Relaxed surfaces of Rb4BiLu3O8 (P63/mmc)

Miller indices refer to the conventional cell with roughly a = 6.9 Å, c = 12.9 Å. A slab's termination, or an adsorbate's site, needn't be the most stable one. Unless it was free, the lattice is the bulk crystal's, which may come from another functional.

A (0001) slab (2 Bi, 6 Lu, 16 O and 8 Rb atoms), relaxed in r2SCAN+rVV10 with the first 12 atoms held:
32
Lattice="6.8968 0 0 -3.4484 5.9728 0 0 0 28.8181" pbc="T T F"
O 1.806 1.043 12.344
O 5.09 1.043 12.344
O 3.448 3.887 12.344
O 0 3.982 12.315
Rb 0 1.993 14.409
Rb 3.448 1.991 14.409
Rb -1.723 4.976 14.409
Rb 1.723 4.976 14.409
O 1.806 1.043 16.474
O 5.09 1.043 16.474
O 3.448 3.887 16.474
O 0 3.982 16.503
Rb 1.726 0.916 8.235
Rb 5.17 0.916 8.235
O 0 2.037 10.009
O 3.448 1.937 10.051
O -1.664 4.979 10.091
O 1.664 4.979 10.091
Lu -1.721 3.002 11.134
Lu 1.721 3.002 11.134
Bi 3.448 5.937 11.244
Lu 0 5.957 11.243
Lu 1.733 2.994 17.583
Lu 5.164 2.994 17.583
Lu 3.448 0.036 17.717
Bi 0 0.075 17.703
O 3.448 2.045 18.705
O 0 2.11 18.732
O -1.625 4.881 18.827
O 1.625 4.881 18.827
Rb 0 3.865 20.64
Rb 3.448 3.908 20.565

A (10-10) slab (4 Bi, 12 Lu, 32 O and 16 Rb atoms), relaxed in r2SCAN+rVV10 with the first 28 atoms held:
64
Lattice="6.8968 0 0 0 12.9181 0 0 0 27.8455" pbc="T T F"
O 3.448 1.164 11.837
O 3.448 5.295 11.837
O 0 1.135 11.932
O 0 5.324 11.932
Rb 0 9.689 11.932
Rb 3.448 9.689 11.93
Rb 1.723 3.23 12.926
Rb 5.174 3.23 12.926
O 1.642 7.623 12.88
O 5.255 7.623 12.88
O 1.642 11.754 12.88
O 5.255 11.754 12.88
Lu 0 0 13.923
Bi 3.448 0 13.923
Lu 0 6.459 13.923
Bi 3.448 6.459 13.923
Rb 1.723 9.689 14.919
Rb 5.174 9.689 14.919
O 1.642 1.164 14.966
O 5.255 1.164 14.966
O 1.642 5.295 14.966
O 5.255 5.295 14.966
Rb 0 3.23 15.914
Rb 3.448 3.23 15.916
O 0 7.594 15.914
O 0 11.783 15.914
O 3.448 7.623 16.009
O 3.448 11.754 16.009
Bi 0 0.098 8.199
Lu 3.448 6.261 8.329
Rb 1.722 9.704 8.935
Rb 5.175 9.704 8.935
O 1.51 1.126 9.053
O 5.387 1.126 9.053
O 1.929 5.294 9.085
O 4.968 5.294 9.085
Rb 3.448 2.968 9.561
Rb 0 3.457 9.6
O 3.448 7.665 9.816
O 0 11.7 9.871
O 0 7.714 10.147
O 3.448 11.658 10.214
Lu 1.631 6.462 10.957
Lu 5.266 6.462 10.957
Lu 1.789 12.907 10.982
Lu 5.107 12.907 10.982
Lu 1.631 0.003 16.889
Lu 5.266 0.003 16.889
Lu 1.789 6.448 16.864
Lu 5.107 6.448 16.864
O 3.448 5.199 17.632
O 0 1.255 17.699
O 3.448 1.206 18.029
O 0 5.241 17.974
Rb 0 9.916 18.246
Rb 3.448 9.427 18.285
O 1.51 7.585 18.793
O 5.387 7.585 18.793
O 1.929 11.753 18.76
O 4.968 11.753 18.76
Rb 1.722 3.245 18.911
Rb 5.175 3.245 18.911
Lu 3.448 12.72 19.517
Bi 0 6.557 19.646

A (10-11) slab (4 Bi, 12 Lu, 32 O and 16 Rb atoms), relaxed in r2SCAN+rVV10 with the first 28 atoms held:
64
Lattice="6.8968 0 0 3.4484 14.2321 0 0 0 26.8472" pbc="T T F"
O 6.897 3.551 11.613
Rb 1.723 5.869 11.59
Rb 5.174 5.869 11.59
O 3.448 3.537 11.712
Lu 1.724 2.103 12.041
Lu 5.173 2.103 12.041
Bi 3.448 9.219 12.041
Lu 6.897 9.219 12.041
O 6.897 0.668 12.369
O 3.448 0.655 12.468
Rb 5.174 12.568 12.492
Rb 8.619 12.568 12.492
O 3.448 7.287 13.445
O 6.897 7.353 13.371
O 5.255 9.838 13.476
O 8.539 9.838 13.476
O 1.806 2.344 14.293
O 5.09 2.344 14.293
Rb 3.448 4.616 14.3
Rb 6.897 4.617 14.298
Lu 3.448 0.85 14.751
Bi 6.897 0.85 14.751
Lu 5.173 7.966 14.751
Lu 8.621 7.966 14.751
Rb 3.448 11.314 15.205
Rb 6.897 11.315 15.203
O 5.255 13.587 15.209
O 8.539 13.587 15.209
O 6.897 9.99 8.209
O 3.448 9.622 8.309
Rb 3.448 7.01 8.457
Rb 6.897 7.184 8.467
O 1.678 4.76 9.128
O 5.219 4.76 9.128
Bi 3.448 3.418 9.366
Lu 5.164 10.232 9.372
Lu 8.629 10.232 9.372
Lu 6.897 3.405 9.542
Rb 3.448 13.951 9.528
Rb 6.897 13.971 9.653
O 1.613 1.847 9.866
O 5.284 1.847 9.866
O 3.448 11.328 10.547
O 5.279 8.512 10.632
O 8.515 8.512 10.632
O 6.897 11.079 10.832
O 1.896 6.121 15.968
O 5.001 6.121 15.968
O 3.448 8.725 16.035
O 6.897 8.488 16.163
O 3.448 1.093 16.962
O 6.897 1.092 17.164
Rb 1.731 3.28 17.156
Rb 5.166 3.28 17.156
Lu 3.448 7.073 17.329
Lu 5.181 13.782 17.321
Lu 8.612 13.782 17.321
Bi 6.897 6.791 17.573
O 3.448 12.516 17.688
O 6.897 12.56 17.821
Rb 5.187 10.221 18.356
Rb 8.606 10.221 18.356
O 5.157 7.58 18.539
O 8.637 7.58 18.539

A (20-21) slab (8 Bi, 24 Lu, 64 O and 32 Rb atoms), relaxed in r2SCAN+rVV10 with the first 60 atoms held:
128
Lattice="6.8968 0 0 3.4484 26.5177 0 0 0 29.9642" pbc="T T F"
O 6.897 9.686 12.303
O 5.255 22.928 12.25
O 8.539 22.928 12.25
O 3.448 9.637 12.389
O 6.897 2.938 12.689
O 3.448 2.945 12.788
O 5.255 16.165 12.828
O 8.539 16.165 12.828
Rb 1.726 0.68 13.285
Rb 5.171 0.68 13.285
Rb 3.448 13.939 13.288
Rb 6.897 13.939 13.286
Lu 1.724 10.568 13.529
Lu 5.173 10.568 13.529
Bi 3.448 23.827 13.529
Lu 6.897 23.827 13.529
Rb 3.448 7.198 13.771
Rb 6.897 7.198 13.769
Rb 5.174 20.456 13.772
Rb 8.619 20.456 13.772
O 1.806 4.972 14.23
O 5.09 4.972 14.23
O 6.897 18.192 14.269
O 3.448 18.198 14.368
O 6.897 11.5 14.668
O 3.448 11.45 14.754
O 5.255 24.726 14.807
O 8.539 24.726 14.807
Lu 3.448 3.603 14.984
Bi 6.897 3.603 14.984
Lu 5.173 16.861 14.984
Lu 8.621 16.861 14.984
O 1.806 8.996 15.16
O 5.09 8.996 15.16
O 6.897 22.273 15.213
O 3.448 22.223 15.299
O 6.897 15.524 15.599
O 1.806 2.233 15.737
O 5.09 2.233 15.737
O 3.448 15.531 15.698
Rb 3.448 0.008 16.196
Rb 6.897 0.007 16.198
Rb 1.726 13.267 16.195
Rb 5.171 13.267 16.195
Lu 3.448 9.896 16.438
Bi 6.897 9.896 16.438
Lu 5.173 23.154 16.438
Lu 8.621 23.154 16.438
Rb 1.726 6.525 16.682
Rb 5.171 6.525 16.682
Rb 3.448 19.784 16.681
Rb 6.897 19.784 16.679
O 5.09 17.558 17.139
O 8.703 17.558 17.139
O 3.448 4.26 17.179
O 6.897 4.267 17.278
O 6.897 24.086 17.578
O 1.806 10.795 17.717
O 5.09 10.795 17.717
O 3.448 24.036 17.664
Rb 6.897 8.53 7.935
Rb 3.448 8.566 7.978
O 1.675 6.351 8.744
O 5.222 6.351 8.744
Bi 3.448 4.999 9.137
Lu 6.897 5.076 9.448
O 1.665 10.106 9.587
O 5.232 10.106 9.587
O 6.897 23.958 9.572
O 3.448 23.513 9.763
Rb 6.897 1.429 9.975
O 1.6 3.596 9.98
O 5.296 3.596 9.98
Rb 3.448 1.435 10.202
Rb 6.897 21.139 10.441
Rb 3.448 20.972 10.516
Bi 3.448 11.157 10.621
Lu 6.897 11.036 10.734
Lu 5.153 24.35 10.681
Lu 8.64 24.35 10.681
Rb 1.749 7.824 11.011
Rb 5.148 7.824 11.011
O 3.448 5.506 11.256
O 6.897 5.596 11.48
O 5.234 18.889 11.585
O 8.56 18.889 11.585
O 3.448 25.667 11.573
O 1.646 12.007 11.905
O 5.251 12.007 11.905
O 6.897 25.439 11.991
Lu 1.725 4.198 12.104
Lu 5.172 4.198 12.104
Bi 3.448 17.558 12.055
Lu 6.897 17.609 12.242
Lu 1.739 2.857 17.782
Lu 5.157 2.857 17.782
Lu 3.448 16.213 17.844
Bi 6.897 16.239 17.836
O 5.025 21.56 17.999
O 8.768 21.56 17.999
O 3.448 8.459 18.112
O 6.897 8.368 18.252
O 6.897 1.654 18.394
O 3.448 1.711 18.506
O 5.072 14.817 18.587
O 8.721 14.817 18.587
Rb 6.897 12.604 18.966
Rb 3.448 12.581 19.086
Lu 3.448 22.71 19.201
Lu 1.737 9.384 19.29
Lu 5.159 9.384 19.29
Bi 6.897 22.606 19.392
Rb 5.179 26.081 19.482
Rb 8.614 26.081 19.482
Rb 5.173 19.017 19.782
Rb 8.62 19.017 19.782
O 3.448 16.821 20.015
O 6.897 16.847 20.246
O 5.162 23.511 20.246
O 8.632 23.511 20.246
O 6.897 10.281 20.378
O 3.448 10.163 20.465
Lu 5.164 15.369 20.627
Lu 8.629 15.369 20.627
O 6.897 14.136 21.201
O 3.448 14.222 21.35
Rb 1.715 11.872 22.041
Rb 5.182 11.872 22.041

A (10-11) slab (6 Bi, 18 Lu, 48 O and 24 Rb atoms), relaxed in r2SCAN+rVV10 with the first 43 atoms held:
96
Lattice="6.8968 0 0 3.4484 14.2321 0 0 0 32.2685" pbc="T T F"
O 3.448 0.655 12.468
Rb 5.174 12.568 12.492
Rb 8.619 12.568 12.492
O 3.448 7.287 13.445
O 6.897 7.353 13.371
O 5.255 9.838 13.476
O 8.539 9.838 13.476
O 1.806 2.344 14.293
O 5.09 2.344 14.293
Rb 3.448 4.616 14.3
Rb 6.897 4.617 14.298
Lu 3.448 0.85 14.751
Bi 6.897 0.85 14.751
Lu 5.173 7.966 14.751
Lu 8.621 7.966 14.751
Rb 3.448 11.314 15.205
Rb 6.897 11.315 15.203
O 5.255 13.587 15.209
O 8.539 13.587 15.209
O 1.806 6.093 16.027
O 5.09 6.093 16.027
O 3.448 8.578 16.131
O 6.897 8.644 16.057
O 3.448 1.044 17.035
Rb 1.726 3.363 17.011
Rb 5.171 3.363 17.011
O 6.897 1.031 17.133
Lu 3.448 6.712 17.462
Bi 6.897 6.712 17.462
Lu 5.173 13.828 17.462
Lu 8.621 13.828 17.462
O 6.897 12.394 17.791
Rb 5.171 10.062 17.913
Rb 8.623 10.062 17.913
O 3.448 12.38 17.889
O 3.448 4.846 18.793
O 6.897 4.78 18.867
O 1.806 7.331 18.897
O 5.09 7.331 18.897
Rb 3.448 2.111 19.719
Rb 6.897 2.11 19.721
O 5.09 14.069 19.715
O 8.703 14.069 19.715
O 6.897 9.951 8.222
O 3.448 9.616 8.325
Rb 3.448 6.991 8.426
Rb 6.897 7.142 8.471
O 1.678 4.757 9.149
O 5.219 4.757 9.149
Bi 3.448 3.399 9.296
Lu 5.17 10.214 9.385
Lu 8.623 10.214 9.385
Rb 3.448 13.939 9.5
Lu 6.897 3.408 9.619
Rb 6.897 13.996 9.609
O 1.586 1.827 9.866
O 5.311 1.827 9.866
O 3.448 11.287 10.592
O 5.281 8.512 10.658
O 8.513 8.512 10.658
O 6.897 11.072 10.838
O 3.448 3.486 11.482
Rb 1.736 5.931 11.6
Rb 5.16 5.931 11.6
O 6.897 3.529 11.722
Lu 1.725 2.043 12.046
Lu 5.172 2.043 12.046
Bi 3.448 9.23 12.06
Lu 6.897 9.224 12.069
O 6.897 0.657 12.359
Lu 3.448 12.597 20.133
Bi 6.897 12.62 20.141
Lu 1.731 5.411 20.156
Lu 5.166 5.411 20.156
Rb 6.897 8.749 20.595
O 5.062 11.077 20.59
O 8.731 11.077 20.59
Rb 3.448 8.648 20.751
O 1.558 3.594 21.391
O 5.339 3.594 21.391
O 6.897 6.189 21.433
O 3.448 5.937 21.574
O 3.448 12.816 22.364
Rb 1.716 0.755 22.589
Rb 5.181 0.755 22.589
O 6.897 12.808 22.567
Lu 6.897 4.564 22.746
Lu 5.161 11.264 22.695
Lu 8.633 11.264 22.695
Bi 3.448 4.277 23.004
O 6.897 9.989 23.071
O 3.448 10.047 23.244
Rb 5.169 7.734 23.837
Rb 8.624 7.734 23.837
O 1.707 5.085 23.954
O 5.189 5.085 23.954

A (20-21) slab (12 Bi, 36 Lu, 96 O and 48 Rb atoms), relaxed in r2SCAN+rVV10 with the first 72 atoms held:
192
Lattice="6.8968 0 0 3.4484 26.5177 0 0 0 35.7835" pbc="T T F"
O 5.255 24.726 14.807
O 8.539 24.726 14.807
Lu 3.448 3.603 14.984
Bi 6.897 3.603 14.984
Lu 5.173 16.861 14.984
Lu 8.621 16.861 14.984
O 1.806 8.996 15.16
O 5.09 8.996 15.16
O 6.897 22.273 15.213
O 3.448 22.223 15.299
O 6.897 15.524 15.599
O 1.806 2.233 15.737
O 5.09 2.233 15.737
O 3.448 15.531 15.698
Rb 3.448 0.008 16.196
Rb 6.897 0.007 16.198
Rb 1.726 13.267 16.195
Rb 5.171 13.267 16.195
Lu 3.448 9.896 16.438
Bi 6.897 9.896 16.438
Lu 5.173 23.154 16.438
Lu 8.621 23.154 16.438
Rb 1.726 6.525 16.682
Rb 5.171 6.525 16.682
Rb 3.448 19.784 16.681
Rb 6.897 19.784 16.679
O 5.09 17.558 17.139
O 8.703 17.558 17.139
O 3.448 4.26 17.179
O 6.897 4.267 17.278
O 6.897 24.086 17.578
O 1.806 10.795 17.717
O 5.09 10.795 17.717
O 3.448 24.036 17.664
Lu 1.724 2.93 17.893
Lu 5.173 2.93 17.893
Lu 3.448 16.189 17.893
Bi 6.897 16.189 17.893
O 3.448 8.341 18.122
O 5.09 21.583 18.07
O 8.703 21.583 18.07
O 6.897 8.292 18.208
O 3.448 1.593 18.508
O 6.897 1.6 18.607
O 5.09 14.82 18.647
O 8.703 14.82 18.647
Rb 3.448 12.594 19.106
Rb 6.897 12.593 19.107
Rb 5.171 25.853 19.105
Rb 8.623 25.853 19.105
Lu 1.724 9.223 19.348
Lu 5.173 9.223 19.348
Lu 3.448 22.482 19.348
Bi 6.897 22.482 19.348
Rb 3.448 5.853 19.589
Rb 6.897 5.852 19.59
Rb 5.171 19.111 19.591
Rb 8.623 19.111 19.591
O 1.642 3.626 20.049
O 5.255 3.626 20.049
O 3.448 16.846 20.089
O 6.897 16.853 20.188
O 3.448 10.154 20.488
O 6.897 10.105 20.574
O 5.09 23.381 20.626
O 8.703 23.381 20.626
Bi 3.448 2.257 20.803
Lu 6.897 2.257 20.803
Lu 5.173 15.516 20.803
Lu 8.621 15.516 20.803
O 1.642 7.651 20.979
O 5.255 7.651 20.979
Rb 6.897 8.492 7.947
Rb 3.448 8.505 7.989
O 1.677 6.318 8.758
O 5.22 6.318 8.758
Bi 3.448 4.967 9.133
Lu 6.897 5.045 9.457
O 1.669 10.032 9.607
O 5.227 10.032 9.607
O 6.897 23.819 9.607
O 3.448 23.404 9.796
Rb 6.897 1.389 9.97
O 1.598 3.556 9.975
O 5.299 3.556 9.975
Rb 3.448 1.42 10.185
Rb 3.448 20.836 10.345
Rb 6.897 21.071 10.469
Bi 3.448 11.127 10.572
Lu 5.155 24.245 10.705
Lu 8.639 24.245 10.705
Lu 6.897 10.909 10.799
Rb 1.756 7.779 11.055
Rb 5.141 7.779 11.055
O 3.448 5.465 11.249
O 6.897 5.559 11.489
O 5.223 18.948 11.584
O 8.57 18.948 11.584
O 3.448 25.589 11.557
O 1.613 11.98 11.876
O 5.284 11.98 11.876
Bi 3.448 17.615 12.034
O 6.897 25.387 11.968
Lu 1.729 4.163 12.101
Lu 5.168 4.163 12.101
O 3.448 9.751 12.28
Lu 6.897 17.714 12.331
O 5.273 22.865 12.328
O 8.52 22.865 12.328
O 6.897 9.588 12.446
O 6.897 2.894 12.681
O 3.448 2.91 12.781
Rb 3.448 14.086 12.805
O 5.298 16.277 12.891
O 8.496 16.277 12.891
Rb 6.897 14.03 12.952
Rb 1.706 0.611 13.219
Rb 5.191 0.611 13.219
Lu 1.729 10.624 13.577
Lu 5.168 10.624 13.577
Bi 3.448 23.809 13.563
Lu 6.897 23.835 13.552
Rb 3.448 7.206 13.779
Rb 6.897 7.173 13.842
Rb 5.158 20.527 13.765
Rb 8.636 20.527 13.765
O 1.844 4.969 14.199
O 5.052 4.969 14.199
O 3.448 18.164 14.175
O 6.897 18.243 14.388
O 6.897 11.513 14.677
O 3.448 11.427 14.774
O 3.448 20.927 21.005
O 6.897 20.861 21.077
O 1.617 0.833 21.518
O 5.279 0.833 21.518
O 3.448 14.2 21.478
O 6.897 14.212 21.519
Rb 1.708 11.923 21.972
Rb 5.189 11.923 21.972
Rb 6.897 25.1 21.992
Bi 3.448 8.494 22.218
Lu 6.897 8.53 22.221
Lu 5.168 21.761 22.234
Lu 8.625 21.761 22.234
Rb 3.448 25.03 22.176
Rb 6.897 18.466 22.516
Rb 3.448 18.52 22.569
O 6.897 2.813 22.943
Rb 1.715 5.08 22.93
Rb 5.181 5.08 22.93
O 5.226 16.228 22.968
O 8.568 16.228 22.968
O 3.448 2.833 23.123
O 6.897 22.759 23.326
O 1.631 9.529 23.468
O 5.266 9.529 23.468
O 3.448 22.532 23.525
Lu 1.711 1.411 23.558
Lu 5.186 1.411 23.558
Bi 3.448 14.934 23.669
Lu 6.897 14.904 23.675
O 5.344 20.229 23.825
O 8.45 20.229 23.825
O 6.897 7.175 23.981
O 3.448 0.214 24.199
O 3.448 7.07 24.161
O 6.897 0.308 24.356
O 5.289 13.514 24.421
O 8.505 13.514 24.421
Rb 3.448 11.353 24.731
Rb 6.897 11.314 24.884
Lu 6.897 21.45 24.95
Lu 1.712 8.18 25.103
Lu 5.185 8.18 25.103
Bi 3.448 21.213 25.27
Rb 5.17 24.772 25.416
Rb 8.624 24.772 25.416
Rb 5.177 17.711 25.63
Rb 8.617 17.711 25.63
O 6.897 15.533 25.835
O 5.188 22.182 26.047
O 8.605 22.182 26.047
O 3.448 15.56 26.11
O 3.448 9.079 26.177
O 6.897 8.937 26.28
Lu 5.179 14.081 26.456
Lu 8.614 14.081 26.456
O 3.448 12.842 27.017
O 6.897 12.947 27.196
Rb 1.735 10.637 27.869
Rb 5.161 10.637 27.869
